Relaxed surfaces of Pd11Sb2Ni2 (C2/m)

Miller indices refer to the conventional cell with roughly a = 8.6 Å, b = 4.0 Å, c = 13.8 Å, beta = 108.8°. A slab's termination, or an adsorbate's site, needn't be the most stable one. Unless it was free, the lattice is the bulk crystal's, which may come from another functional.

A (001) slab (8 Ni, 44 Pd and 8 Sb atoms, net moment 12.8 μB), relaxed in r2SCAN with the first 20 atoms held:
60
Lattice="4.7936 0 0 -2.0429 14.6769 0 0 0 26.2042" pbc="T T F"
Pd -0.055 2.207 11.585
Pd 3.029 5.876 11.586
Pd 1.321 9.545 11.585
Pd -0.389 13.215 11.586
Sb 2.33 3.319 12.401
Sb 0.621 6.987 12.4
Sb -1.088 10.657 12.401
Sb 1.997 14.325 12.4
Pd 1.645 0.766 13.363
Pd -0.065 4.435 13.363
Pd 3.02 8.104 13.363
Pd 1.31 11.774 13.363
Pd 4.064 1.892 14.356
Pd 2.355 5.562 14.358
Pd 0.645 9.231 14.356
Pd -1.063 12.901 14.358
Pd 1.655 3.003 15.054
Pd -0.052 6.673 15.056
Pd 3.03 10.342 15.054
Pd 1.324 14.012 15.056
Sb 0.786 0.372 7.28
Sb 3.871 4.041 7.281
Sb 2.162 7.71 7.28
Sb 0.453 11.38 7.281
Pd 3.163 1.477 7.928
Pd 1.453 5.146 7.929
Pd -0.256 8.815 7.928
Pd 2.829 12.485 7.929
Pd 0.745 2.584 8.827
Pd 3.83 6.253 8.827
Pd 2.121 9.922 8.827
Pd 0.412 13.592 8.827
Pd 0.001 0.003 9.775
Pd 3.086 3.672 9.775
Pd 1.377 7.342 9.775
Pd -0.333 11.011 9.775
Pd 2.376 1.108 10.634
Pd 0.667 4.777 10.634
Pd -1.042 8.447 10.634
Pd 2.042 12.116 10.634
Ni 0.858 0.399 15.83
Ni 3.941 4.067 15.83
Ni 2.233 7.737 15.83
Ni 0.523 11.405 15.83
Ni 3.006 1.4 16.627
Ni 1.296 5.067 16.627
Ni -0.413 8.738 16.627
Ni 2.671 12.405 16.627
Pd 0.472 2.451 17.389
Pd 3.556 6.119 17.388
Pd 1.847 9.789 17.389
Pd 0.138 13.458 17.388
Pd 2.867 3.567 18.072
Pd 1.158 7.236 18.07
Pd -0.551 10.906 18.072
Pd 2.533 14.575 18.07
Pd 2.18 1.013 18.886
Pd 0.471 4.684 18.887
Pd 3.555 8.352 18.886
Pd 1.846 12.022 18.887

A (001) slab (8 Ni, 44 Pd and 8 Sb atoms, net moment 10.6 μB), relaxed in r2SCAN with the first 24 atoms held:
60
Lattice="4.7936 0 0 -2.0429 14.6769 0 0 0 27.1646" pbc="T T F"
Pd -0.055 2.207 11.584
Pd 3.029 5.876 11.585
Pd 1.321 9.545 11.584
Pd -0.389 13.215 11.585
Sb 2.33 3.319 12.4
Sb 0.621 6.987 12.399
Sb -1.088 10.657 12.4
Sb 1.997 14.325 12.399
Pd 1.645 0.766 13.362
Pd -0.065 4.435 13.362
Pd 3.02 8.104 13.362
Pd 1.31 11.774 13.362
Pd 4.064 1.892 14.354
Pd 2.355 5.562 14.356
Pd 0.645 9.231 14.354
Pd -1.063 12.901 14.356
Pd 1.655 3.003 15.053
Pd -0.052 6.673 15.054
Pd 3.03 10.342 15.053
Pd 1.324 14.012 15.054
Ni 0.857 0.401 15.795
Ni 3.941 4.066 15.795
Ni 2.233 7.739 15.795
Ni 0.523 11.404 15.795
Sb 3.89 4.027 7.387
Sb 0.472 11.366 7.387
Pd 1.468 5.09 8.035
Pd 2.844 12.428 8.035
Pd 3.147 1.524 8.077
Pd -0.271 8.862 8.077
Pd 3.833 6.266 8.849
Pd 0.414 13.605 8.849
Pd 0.742 2.546 8.879
Pd 2.118 9.884 8.879
Pd 0.036 0.014 9.691
Pd 1.412 7.352 9.691
Pd 3.07 3.666 9.847
Pd -0.348 11.004 9.847
Pd 2.385 1.072 10.655
Pd 0.655 4.806 10.672
Pd -1.033 8.41 10.655
Pd 2.031 12.144 10.672
Ni 2.97 1.381 16.638
Ni 1.256 5.053 16.613
Ni -0.448 8.72 16.638
Ni 2.631 12.391 16.613
Pd 0.465 2.454 17.282
Pd 1.841 9.793 17.282
Pd 3.503 6.113 17.386
Pd 0.085 13.451 17.386
Pd 2.833 3.564 18.112
Pd 1.109 7.202 18.113
Pd -0.586 10.903 18.112
Pd 2.484 14.54 18.113
Pd 0.421 4.643 18.946
Pd 1.796 11.981 18.946
Pd 2.102 1.001 19.024
Pd 3.477 8.339 19.024
Sb 4.451 2.082 19.725
Sb 1.033 9.42 19.725

A (111) slab (8 Ni, 44 Pd and 8 Sb atoms, net moment 11.5 μB), relaxed in r2SCAN with the first 21 atoms held:
60
Lattice="4.7936 0 0 2.4535 14.0328 0 0 0 27.572" pbc="T T F"
Pd 5.063 5.901 11.753
Pd 4.128 1.084 11.872
Pd 5.59 10.369 11.991
Pd 1.991 8.022 12.397
Pd 0.999 3.275 12.515
Pd 2.518 12.49 12.635
Sb 2.664 5.46 13.16
Pd 1.764 0.66 13.254
Ni 3.305 10.111 13.263
Pd 4.398 7.821 13.693
Pd 3.419 2.905 13.879
Pd 4.892 12.025 14.062
Pd 5.072 5.152 14.502
Ni 5.984 9.734 14.498
Sb 4.172 0.351 14.598
Pd 1.978 7.354 15.122
Pd 1.044 2.537 15.242
Pd 2.508 11.824 15.359
Pd 3.698 9.474 15.767
Pd 2.708 4.728 15.884
Pd 4.228 13.943 16.004
Pd 2.517 13.936 7.309
Pd 1.661 9.165 7.44
Pd 1.645 2.158 7.856
Sb 3.178 11.447 7.948
Ni 2.679 6.941 7.979
Pd 3.143 4.472 8.449
Pd 4.914 13.641 8.52
Pd 4.054 8.886 8.659
Pd 5.147 6.436 8.946
Pd 4.031 1.831 9.105
Pd 5.596 11.077 9.24
Sb 0.818 3.922 9.666
Ni 1.631 8.645 9.888
Pd 2.52 13.251 9.932
Pd 2.73 6.365 10.391
Pd 1.698 1.451 10.525
Pd 3.189 10.588 10.677
Pd 3.343 3.688 11.146
Ni 4.289 8.284 11.142
Sb 4.924 12.915 11.248
Pd 3.502 2.124 16.607
Sb 4.393 6.92 16.553
Ni 5.001 11.55 16.602
Pd 6.096 9.225 17.085
Pd 5.147 4.389 17.235
Pd 6.551 13.464 17.378
Pd 2.052 6.569 17.901
Ni 2.869 11.185 17.857
Sb 1.213 1.871 18.048
Pd 3.689 8.765 18.517
Pd 2.803 4.009 18.635
Pd 4.118 13.399 18.821
Pd 5.237 10.962 19.075
Pd 3.645 1.34 19.298
Pd 4.501 6.2 19.26
Pd 5.187 3.585 19.845
Sb 6.095 8.441 19.761
Ni 6.581 12.925 19.792
Pd 2.833 10.715 20.305
